Relaxed structures from a DFT study of an O vacancy near the interface of amorphous HfO2 on amorphous Al2O3

They can include metastable forms and reference structures, such as a clean host or a free molecule. Learned potentials proposed many of the starting structures, and made any amorphous part.

A reaction's end (Al52H2Hf40O157), relaxed in r2SCAN:
251
Lattice="11 0 0 0 11 0 0 0 23.3476" pbc="T T T"
Al 3.332 7.152 0.028
O 0.767 4.5 0.143
Hf 0.075 6.54 0.268
Hf 1.224 9.489 0.33
Hf 4.701 2.257 0.426
O 2.448 0.153 0.535
O 9.678 3.071 0.506
O 3.777 5.436 0.528
O 7.136 7.245 0.632
Hf 8.184 1.824 0.808
Hf 4.53 9.973 0.998
Hf 8.085 8.93 1.095
O 1.781 7.61 1.168
O 10.061 8.198 1.165
O 4.449 7.811 1.337
O 8.621 10.964 1.472
O 7.503 4.953 1.591
O 0.986 1.901 1.669
Hf 5.389 5.774 1.82
O 6.335 9.812 1.81
O 5.081 3.71 1.932
O 4.426 1.104 2.004
O 10.197 5.597 2.014
Hf 0.072 3.729 2.131
O 0.872 9.89 2.329
O 7.08 1.734 2.608
O 3.44 9.895 2.692
Hf 2.338 0.684 2.753
O 1.679 4.367 2.967
Hf 2.926 7.946 3.09
Hf 10.672 8.375 3.153
O 8.46 9.026 3.176
Hf 8.472 5.243 3.337
O 3.932 6.221 3.296
Hf 7.4 10.872 3.384
O 9.563 3.447 3.538
O 6.609 6.422 3.489
Hf 5.296 2.551 3.627
O 1.172 7.199 3.643
O 3.481 1.773 4.125
O 9.449 6.955 4.162
O 7.101 3.933 4.333
O 8.985 0.528 4.494
O 1.264 0.81 4.451
Hf 2.639 5.048 4.539
O 4.537 4.143 4.554
Hf 7.483 7.902 4.727
O 6.35 9.703 4.704
O 3.22 8.38 5.028
O 10.79 9.137 5.005
O 6.471 1.496 5.122
Hf 8.398 2.478 5.052
Hf 10.776 0.082 5.51
O 1.894 3.439 5.528
Hf 5.776 5.486 5.532
O 7.796 6.004 5.7
O 1.345 6 5.921
O 5.785 7.524 5.858
O 4.185 0.2 6.046
Hf 4.671 9.232 6.014
Hf 2.643 1.573 6.101
O 10.062 5.059 6.113
Hf 10.547 7.151 6.083
O 10.296 2.067 6.191
O 8.583 8.582 6.218
O 3.846 5.762 6.307
O 1.425 10.972 6.847
O 8.104 3.143 6.901
O 4.346 2.768 6.95
Hf 0.622 4.071 6.957
Hf 5.654 1.192 7.165
O 0.948 8.138 7.311
O 6.286 4.982 7.447
Hf 2.665 6.876 7.433
O 9.913 10.581 7.425
O 7.739 0.784 7.499
Hf 8.428 5.084 7.472
Hf 7.937 9.796 7.595
O 5.893 10.059 7.658
O 1.575 2.39 7.81
O 3.692 8.641 7.837
O 9.594 6.904 7.855
Hf 9.431 1.768 8.097
O 1.478 5.386 8.285
O 10.064 3.786 8.408
Hf 0.653 9.858 8.368
O 3.851 0.736 8.613
Hf 4.879 4.031 8.561
O 5.991 2.328 8.864
O 3.987 5.971 9.057
O 10.981 0.775 9.38
O 8.39 9.206 9.391
Hf 4.284 9.882 9.417
O 8.36 5.461 9.52
Hf 2.207 1.594 9.577
O 3.188 3.447 9.555
O 2.115 10.296 9.737
Hf 9.413 7.302 9.878
O 0.037 8.6 9.939
O 8.844 2.161 9.998
O 5.732 8.403 10.049
Hf 2.137 5.134 10.136
O 2.215 7.136 10.432
O 5.867 10.934 10.359
O 0.756 3.74 10.515
Hf 9.546 4.039 10.523
O 5.66 3.976 10.675
Hf 5.615 1.883 10.823
Hf 4.385 7.073 10.882
O 10.473 6.011 11.039
Hf 7.2 9.558 11.068
O 3.726 1.5 11.209
O 3.63 9.008 11.239
Hf 10.182 0.834 11.308
H 3.646 5.245 11.362
Hf 1.534 8.88 11.427
O 8.323 7.822 11.5
O 1.293 1.443 11.57
O 8.229 0.247 11.767
O 8.198 4.407 12.034
Al 6.466 4.733 12.021
O 6.06 6.462 12.023
O 10.172 2.712 12.127
O 10.967 10.115 12.121
Al 0.889 3.172 12.207
H 3.417 6.731 12.462
Al 2.755 1.216 12.703
O 6.453 2.096 12.664
Al 10.726 6.261 12.79
Al 7.403 7.295 12.977
O 1.035 7.492 12.981
O 6.791 9.079 13.01
O 0.745 4.807 13.057
O 2.116 10.493 13.244
Al 8.103 1.33 13.309
O 2.246 2.893 13.366
O 4.257 0.66 13.629
O 9.038 6.293 13.563
O 9.811 0.743 13.676
O 6.518 4.594 13.836
Al 2.608 6.816 13.833
Al 0.326 10.688 13.89
Al 8.314 4.538 13.965
Al 5.619 1.584 14.179
O 8.596 2.81 14.289
O 3.404 8.322 14.291
Al 3.558 10.102 14.327
O 7.005 0.494 14.512
O 4.301 5.923 14.562
Al 1.523 4.107 14.668
Al 6.827 9.73 14.668
O 6.714 7.293 14.76
O 0.839 1.223 14.914
Al 10.195 2.13 14.905
Al 5.344 4.65 15.138
Al 4.862 7.581 15.11
O 1.868 5.861 15.152
O 10.814 9.649 15.23
O 10.814 3.837 15.301
O 5.2 2.824 15.392
O 5.198 9.548 15.354
O 8.217 9.178 15.612
O 8.384 5.199 15.795
O 3.097 10.909 15.819
Al 8.184 7.294 15.888
O 2.382 3.243 16.011
Al 2.167 1.396 16.061
O 9.962 7.071 16.202
O 9.622 1.219 16.316
Al 10.216 5.176 16.432
Al 9.317 10.415 16.353
Al 0.036 8.448 16.509
O 4.33 7.377 16.776
O 5.829 4.887 16.897
Al 2.206 6.248 16.882
Al 4.37 10.336 17.029
Al 5.489 2.431 17.167
O 1.6 7.922 17.178
Al 7.622 4.656 17.339
O 5.298 0.764 17.386
O 7.234 2.851 17.377
O 0.67 5.499 17.398
O 7.369 7.175 17.505
Al 8.499 1.654 17.568
O 10.332 9.686 17.644
O 8.014 10.971 17.614
O 2.456 1.583 17.772
Al 2.514 3.413 17.814
O 9.544 4.349 17.919
Al 5.641 7.655 17.875
O 3.166 5.203 17.952
O 5.537 9.37 18.087
O 2.962 10.082 18.203
O 4.387 3.192 18.432
Al 4.892 5.007 18.47
Al 2.129 8.666 18.695
Al 6.905 10.251 18.732
O 1.144 3.558 18.98
O 9.134 2.039 19.14
Al 0.12 5.065 19.071
O 7.613 5.126 19.084
O 5.343 6.59 19.217
Al 10.698 10.371 19.239
Al 2.693 0.515 19.255
Al 8.032 6.957 19.283
O 9.759 6.841 19.511
O 7.687 8.847 19.523
O 0.862 0.625 19.564
Al 8.803 3.824 19.583
O 0.686 8.985 19.685
O 1.13 6.249 19.99
O 3.071 7.918 19.952
O 6.729 0.425 20.116
Al 1.003 2.297 20.204
O 2.755 1.992 20.302
O 5.371 4.434 20.293
Al 3.988 3.209 20.392
O 9.46 10.771 20.401
Al 8.284 1.275 20.547
Al 0.023 7.554 20.474
O 3.791 10.644 20.546
O 10.238 4.235 20.552
Al 2.707 6.306 20.791
O 7.839 3.033 20.871
Al 5.747 6.088 21.006
O 7.3 6.967 21.027
O 2.998 4.529 21.13
Al 4 8.887 21.144
Al 7.275 8.707 21.23
Al 5.299 0.299 21.259
O 5.074 2.234 21.428
O 5.687 9.364 21.529
Al 6.39 3.487 21.657
O 4.341 6.964 21.73
O 0.482 2.414 21.91
Al 9.568 10.621 22.146
O 0.092 8.089 22.185
O 8.504 1.006 22.318
Al 10.384 3.873 22.35
O 6.404 5.094 22.442
O 1.959 6.344 22.441
O 8.414 9.301 22.45
O 9.468 5.548 22.73
O 3.147 8.964 22.785
Al 2.521 4.554 22.904
O 0.114 10.954 22.877
O 5.194 0.365 23.039
O 2.834 2.787 23.234
Al 1.358 1.536 23.275
O 6.633 2.705 23.301
Al 7.804 5.726 23.339

A reaction's end (Al52Hf40O157), relaxed in r2SCAN:
249
Lattice="11 0 0 0 11 0 0 0 23.3476" pbc="T T T"
Al 3.317 7.166 0.015
O 0.765 4.521 0.148
Hf 0.058 6.559 0.242
Hf 1.2 9.505 0.341
Hf 4.704 2.305 0.442
O 2.426 0.172 0.537
O 9.681 3.083 0.509
O 3.765 5.458 0.526
O 7.127 7.262 0.629
Hf 8.178 1.847 0.808
Hf 4.521 9.996 0.97
Hf 8.074 8.948 1.087
O 1.752 7.608 1.168
O 10.062 8.236 1.152
O 4.429 7.832 1.326
O 8.604 10.986 1.475
O 7.489 4.975 1.586
O 0.998 1.943 1.68
Hf 5.366 5.827 1.847
O 6.321 9.832 1.796
O 4.41 1.161 2.014
O 5.072 3.766 1.959
O 10.198 5.65 2.017
Hf 0.076 3.774 2.147
O 0.89 9.857 2.357
O 7.065 1.766 2.618
O 3.446 9.939 2.656
Hf 2.353 0.727 2.76
O 1.65 4.408 3.046
Hf 2.899 8.001 3.07
Hf 10.667 8.329 3.149
O 8.446 9.032 3.169
Hf 8.436 5.263 3.331
O 3.908 6.282 3.32
Hf 7.386 10.894 3.37
O 9.545 3.479 3.528
O 6.602 6.461 3.49
Hf 5.286 2.632 3.662
O 1.185 7.173 3.705
O 3.476 1.833 4.142
O 9.421 6.959 4.188
O 7.085 3.969 4.341
O 1.258 0.855 4.446
O 8.963 0.554 4.49
O 4.503 4.23 4.612
Hf 2.599 5.159 4.599
Hf 7.458 7.93 4.734
O 6.347 9.744 4.717
Hf 8.385 2.507 5.05
O 3.207 8.519 4.963
O 10.773 9.151 4.981
O 6.446 1.557 5.148
Hf 10.765 0.103 5.488
O 1.894 3.518 5.572
Hf 5.716 5.545 5.643
O 7.742 6.045 5.756
O 5.748 7.576 5.86
Hf 4.637 9.28 6.02
O 4.169 0.259 6.074
Hf 2.623 1.63 6.106
O 10.053 5.088 6.125
O 1.329 6.053 6.056
Hf 10.526 7.185 6.092
O 10.28 2.086 6.18
O 8.57 8.608 6.224
O 3.809 5.859 6.479
O 1.408 0.021 6.836
O 8.09 3.177 6.904
O 4.334 2.82 7
Hf 0.626 4.134 7.016
Hf 5.643 1.242 7.183
O 0.924 8.202 7.328
O 9.895 10.621 7.41
O 7.721 0.821 7.498
O 6.263 5.01 7.53
Hf 8.415 5.11 7.487
Hf 2.566 6.947 7.645
Hf 7.918 9.833 7.588
O 5.874 10.112 7.678
O 1.587 2.438 7.836
O 3.696 8.684 7.85
O 9.589 6.928 7.859
Hf 9.417 1.796 8.082
O 10.056 3.808 8.415
O 1.468 5.368 8.427
Hf 0.638 9.933 8.374
O 3.852 0.798 8.641
Hf 4.871 4.032 8.637
O 5.992 2.356 8.924
O 4.095 5.891 9.342
O 10.977 0.818 9.37
O 8.395 9.243 9.378
Hf 4.27 9.95 9.414
O 8.362 5.482 9.534
Hf 2.194 1.655 9.61
O 3.156 3.524 9.688
O 2.115 10.355 9.73
Hf 9.43 7.327 9.869
O 0.011 8.659 9.925
O 8.833 2.179 9.985
O 5.775 8.454 10.029
O 2.277 7.288 10.067
Hf 2.138 5.218 10.296
O 5.865 10.948 10.391
O 0.758 3.761 10.542
Hf 9.556 4.047 10.519
O 5.601 3.975 10.786
Hf 5.609 1.887 10.879
Hf 4.485 7.178 10.878
O 10.523 6.027 10.995
Hf 7.238 9.598 11.07
O 3.717 1.49 11.227
O 3.638 9.026 11.235
Hf 10.173 0.838 11.292
Hf 1.522 8.899 11.396
O 8.358 7.853 11.49
O 1.276 1.439 11.583
O 8.231 0.271 11.771
O 8.223 4.427 12.037
O 6.104 6.491 12.022
O 10.146 2.689 12.112
Al 6.488 4.752 12.056
O 10.961 10.122 12.103
Al 0.856 3.163 12.221
Al 2.74 1.205 12.715
O 6.466 2.072 12.704
Al 10.728 6.271 12.762
O 1.056 7.473 12.815
Al 7.46 7.314 12.97
O 6.821 9.087 12.998
O 0.623 4.765 13.079
O 2.116 10.447 13.209
Al 8.115 1.323 13.337
O 2.24 2.906 13.345
Al 2.811 6.555 13.517
O 4.248 0.631 13.629
O 9.049 6.32 13.553
O 9.812 0.724 13.69
O 6.573 4.571 13.85
Al 0.326 10.666 13.872
Al 8.36 4.533 13.967
O 3.535 8.192 13.998
Al 5.619 1.532 14.194
O 8.627 2.802 14.301
Al 3.572 10.008 14.255
O 7.014 0.463 14.533
O 4.391 5.845 14.473
Al 1.531 4.104 14.657
O 6.744 7.296 14.737
Al 6.826 9.695 14.67
O 0.867 1.197 14.875
Al 10.222 2.113 14.912
O 1.971 5.845 15.028
Al 4.881 7.518 15.011
Al 5.388 4.587 15.134
O 10.819 9.631 15.211
O 10.84 3.806 15.332
O 5.172 9.494 15.305
O 5.225 2.775 15.407
O 8.224 9.166 15.616
O 8.422 5.19 15.791
O 3.081 10.825 15.769
Al 8.206 7.287 15.878
Al 2.192 1.351 16.028
O 2.408 3.2 15.97
O 9.98 7.066 16.198
O 9.663 1.206 16.328
Al 9.325 10.404 16.349
Al 10.257 5.179 16.422
Al 0.058 8.44 16.494
O 4.29 7.322 16.675
Al 2.308 6.265 16.769
O 5.855 4.882 16.878
Al 4.342 10.302 16.997
O 1.628 7.919 17.141
Al 5.521 2.38 17.178
Al 7.639 4.662 17.329
O 0.749 5.498 17.326
O 5.327 0.703 17.384
O 7.26 2.846 17.37
O 7.354 7.163 17.474
Al 8.53 1.651 17.567
O 10.348 9.68 17.631
O 8.019 10.976 17.603
O 2.5 1.556 17.736
Al 2.543 3.396 17.763
Al 5.607 7.611 17.8
O 9.607 4.387 17.936
O 3.203 5.171 17.883
O 5.509 9.323 18.021
O 2.954 10.074 18.192
O 4.419 3.161 18.417
Al 4.909 4.977 18.45
Al 2.119 8.655 18.676
Al 6.839 10.28 18.674
O 1.181 3.541 18.941
Al 0.179 5.044 19.006
O 9.148 2.058 19.138
O 7.629 5.134 19.068
Al 2.692 0.513 19.241
O 5.323 6.581 19.17
Al 10.697 10.375 19.229
Al 8.006 6.994 19.26
O 0.859 0.638 19.54
O 9.724 6.913 19.504
O 7.631 8.885 19.491
Al 8.833 3.851 19.586
O 0.692 8.995 19.678
O 1.122 6.262 19.949
O 3.071 7.925 19.937
O 6.709 0.444 20.093
Al 1.005 2.308 20.195
O 2.757 1.993 20.288
O 5.365 4.443 20.271
Al 3.985 3.215 20.384
O 9.459 10.784 20.393
Al 8.275 1.286 20.532
O 10.284 4.24 20.541
Al 0.01 7.564 20.453
O 3.793 10.653 20.529
Al 2.696 6.318 20.77
O 7.853 3.054 20.866
Al 5.733 6.103 20.979
O 7.269 7.001 20.996
O 2.991 4.54 21.116
Al 3.989 8.9 21.137
Al 7.253 8.742 21.203
Al 5.29 0.324 21.258
O 5.078 2.255 21.421
Al 6.395 3.503 21.642
O 5.668 9.391 21.555
O 4.333 6.978 21.715
O 0.49 2.421 21.909
Al 9.551 10.635 22.14
O 0.076 8.097 22.168
O 8.485 1.02 22.311
Al 10.387 3.88 22.347
O 6.402 5.114 22.411
O 1.948 6.359 22.42
O 8.395 9.317 22.438
O 9.451 5.549 22.721
O 3.122 8.977 22.776
Al 2.516 4.575 22.894
O 0.086 10.964 22.895
O 5.175 0.412 23.039
O 2.836 2.812 23.232
Al 1.359 1.563 23.285
O 6.633 2.74 23.302
Al 7.786 5.739 23.331

A reaction's end (Al52H2Hf40O157), relaxed in HSE06:
251
Lattice="11 0 0 0 11 0 0 0 23.3476" pbc="T T T"
Al 3.306 7.157 0.018
O 0.749 4.513 0.143
Hf 0.04 6.547 0.246
Hf 1.183 9.498 0.326
Hf 4.688 2.277 0.423
O 2.402 0.168 0.517
O 9.668 3.064 0.503
O 3.755 5.447 0.52
O 7.121 7.252 0.607
Hf 8.16 1.831 0.796
Hf 4.501 9.988 0.975
O 10.028 8.208 1.145
Hf 8.05 8.937 1.067
O 1.73 7.606 1.162
O 4.409 7.813 1.336
O 8.579 10.973 1.463
O 7.456 4.968 1.586
O 0.982 1.936 1.668
O 6.305 9.818 1.786
O 5.046 3.728 1.948
Hf 5.339 5.797 1.856
O 4.394 1.111 1.984
O 10.166 5.613 2.002
Hf 0.048 3.757 2.134
O 0.837 9.876 2.321
O 7.045 1.743 2.601
O 3.392 9.907 2.64
Hf 2.332 0.708 2.734
O 1.625 4.404 3.031
Hf 2.866 7.971 3.074
Hf 10.616 8.376 3.14
O 8.422 9.022 3.155
Hf 8.425 5.257 3.33
O 3.866 6.248 3.307
Hf 7.37 10.874 3.366
O 9.528 3.469 3.524
O 6.585 6.433 3.488
Hf 5.293 2.604 3.652
O 1.12 7.223 3.704
O 3.47 1.817 4.104
O 9.41 6.963 4.165
O 7.074 3.939 4.336
O 1.259 0.81 4.428
O 8.96 0.528 4.468
O 4.527 4.223 4.582
Hf 2.618 5.061 4.568
Hf 7.461 7.905 4.732
O 6.323 9.698 4.686
Hf 8.389 2.477 5.037
O 3.238 8.456 4.962
O 10.747 9.141 4.996
O 6.457 1.516 5.129
Hf 10.762 0.092 5.491
O 1.863 3.465 5.537
Hf 5.78 5.493 5.638
O 7.787 5.998 5.705
O 5.733 7.504 5.851
O 1.46 6.04 6.026
Hf 4.658 9.255 6.003
O 4.163 0.218 6.065
Hf 2.622 1.593 6.062
O 10.144 5.12 6.13
Hf 10.633 7.177 6.064
O 10.279 2.038 6.157
O 8.517 8.622 6.221
O 3.931 5.547 6.731
O 1.415 0.003 6.821
O 4.295 2.754 6.874
O 8.16 3.184 6.872
Hf 0.69 4.136 7.034
Hf 5.627 1.224 7.194
O 0.965 8.187 7.322
O 9.915 10.61 7.419
O 7.723 0.837 7.527
O 6.373 4.99 7.53
Hf 8.491 5.118 7.475
Hf 7.94 9.846 7.598
Hf 2.629 6.934 7.684
O 5.893 10.103 7.657
O 1.622 2.422 7.818
O 9.625 6.962 7.826
O 3.74 8.677 7.843
Hf 9.44 1.797 8.065
O 10.098 3.802 8.393
Hf 4.721 4.152 8.381
O 1.489 5.364 8.422
Hf 0.692 9.92 8.369
O 3.889 0.787 8.665
O 5.904 2.478 8.817
O 4.046 5.991 9.313
O 0.013 0.81 9.36
O 8.415 9.233 9.38
Hf 4.307 9.923 9.422
O 8.452 5.503 9.527
Hf 2.23 1.689 9.615
O 3.209 3.553 9.66
O 2.151 10.345 9.764
Hf 9.47 7.341 9.855
O 0.046 8.682 9.938
O 8.881 2.195 9.972
O 5.811 8.481 10.026
Hf 2.144 5.286 10.322
O 5.881 10.998 10.396
O 0.797 3.761 10.541
Hf 9.612 4.049 10.505
Hf 5.557 2.009 10.765
O 5.655 4.065 10.787
Hf 4.615 7.12 10.896
O 10.611 6.052 10.987
Hf 7.266 9.635 11.065
O 3.703 1.532 11.236
O 3.625 8.892 11.198
Hf 10.213 0.842 11.278
Hf 1.526 8.931 11.393
O 8.423 7.886 11.494
O 1.288 1.44 11.576
O 8.289 0.269 11.75
O 8.312 4.463 12.046
Al 6.586 4.764 12.046
O 3.187 6.024 11.981
O 6.204 6.51 12.04
O 10.165 2.693 12.099
O 10.986 10.123 12.128
Al 0.861 3.166 12.218
O 6.492 2.079 12.607
Al 2.738 1.197 12.714
Al 10.768 6.28 12.758
H 4.621 3.707 12.918
O 1.117 7.47 12.856
Al 7.537 7.349 12.98
O 6.862 9.103 12.991
O 0.667 4.778 13.081
H 3.933 3.55 13.163
O 2.133 10.469 13.229
Al 8.128 1.35 13.285
O 2.171 2.864 13.392
O 4.25 0.662 13.629
O 9.108 6.344 13.565
Al 2.741 6.645 13.632
O 9.824 0.743 13.681
O 6.623 4.61 13.845
Al 0.327 10.682 13.891
Al 8.405 4.555 13.976
O 3.551 8.225 13.994
Al 5.636 1.59 14.113
O 8.633 2.815 14.277
Al 3.596 10.045 14.27
O 7.013 0.501 14.479
O 4.387 5.896 14.46
Al 6.838 9.741 14.65
Al 1.494 4.096 14.682
O 6.772 7.315 14.734
O 0.843 1.187 14.924
Al 10.206 2.114 14.911
Al 4.909 7.552 15.011
Al 5.397 4.62 15.093
O 1.956 5.841 15.064
O 10.812 9.635 15.218
O 10.811 3.823 15.331
O 5.188 9.518 15.285
O 5.251 2.802 15.373
O 8.217 9.198 15.617
O 8.429 5.204 15.8
O 3.091 10.84 15.779
Al 8.2 7.323 15.894
Al 2.187 1.357 16.038
O 2.392 3.206 15.983
O 9.966 7.088 16.222
O 9.629 1.219 16.322
Al 10.232 5.193 16.439
Al 9.321 10.422 16.353
Al 0.046 8.458 16.509
O 4.311 7.354 16.668
Al 2.268 6.261 16.803
O 5.843 4.895 16.856
Al 4.347 10.327 17.006
Al 5.513 2.403 17.142
O 1.617 7.924 17.15
Al 7.62 4.672 17.32
O 0.722 5.506 17.342
O 5.316 0.733 17.376
O 7.248 2.863 17.362
O 7.35 7.173 17.48
Al 8.502 1.659 17.564
O 10.348 9.707 17.633
O 8.011 10.983 17.607
O 2.487 1.56 17.743
Al 2.54 3.397 17.774
Al 5.608 7.629 17.805
O 9.597 4.388 17.945
O 3.187 5.184 17.886
O 5.514 9.343 18.02
O 2.951 10.079 18.194
O 4.408 3.178 18.393
Al 4.898 4.988 18.43
Al 2.111 8.665 18.683
Al 6.85 10.276 18.683
O 1.174 3.549 18.945
Al 0.157 5.043 19.022
O 9.126 2.059 19.13
O 7.614 5.134 19.057
Al 2.685 0.516 19.241
O 5.31 6.584 19.161
Al 10.693 10.385 19.234
Al 8.002 6.985 19.261
O 0.858 0.641 19.549
O 9.718 6.897 19.514
O 7.636 8.88 19.487
Al 8.816 3.848 19.578
O 0.675 8.994 19.674
O 3.05 7.927 19.944
O 1.113 6.258 19.958
O 6.7 0.438 20.093
Al 1.005 2.313 20.193
O 2.757 2.001 20.275
O 5.353 4.442 20.258
Al 3.978 3.224 20.378
O 9.449 10.791 20.386
Al 8.262 1.287 20.524
O 10.266 4.228 20.541
Al 0.003 7.56 20.455
O 3.773 10.649 20.531
Al 2.687 6.317 20.779
O 7.837 3.05 20.856
Al 5.721 6.098 20.969
O 7.252 6.998 20.979
O 2.983 4.54 21.116
Al 3.975 8.895 21.138
Al 5.277 0.311 21.245
Al 7.241 8.735 21.19
O 5.063 2.255 21.417
O 5.656 9.383 21.524
Al 6.384 3.497 21.635
O 4.319 6.971 21.709
O 0.483 2.419 21.903
Al 9.532 10.634 22.129
O 0.068 8.084 22.168
O 8.471 1.018 22.301
Al 10.372 3.872 22.345
O 6.399 5.105 22.393
O 1.937 6.35 22.426
O 8.377 9.317 22.422
O 9.436 5.532 22.722
O 3.12 8.968 22.781
Al 2.504 4.569 22.89
O 0.068 10.951 22.877
O 5.156 0.389 23.02
O 2.823 2.806 23.226
Al 1.344 1.563 23.276
O 6.615 2.725 23.291
Al 7.772 5.721 23.335
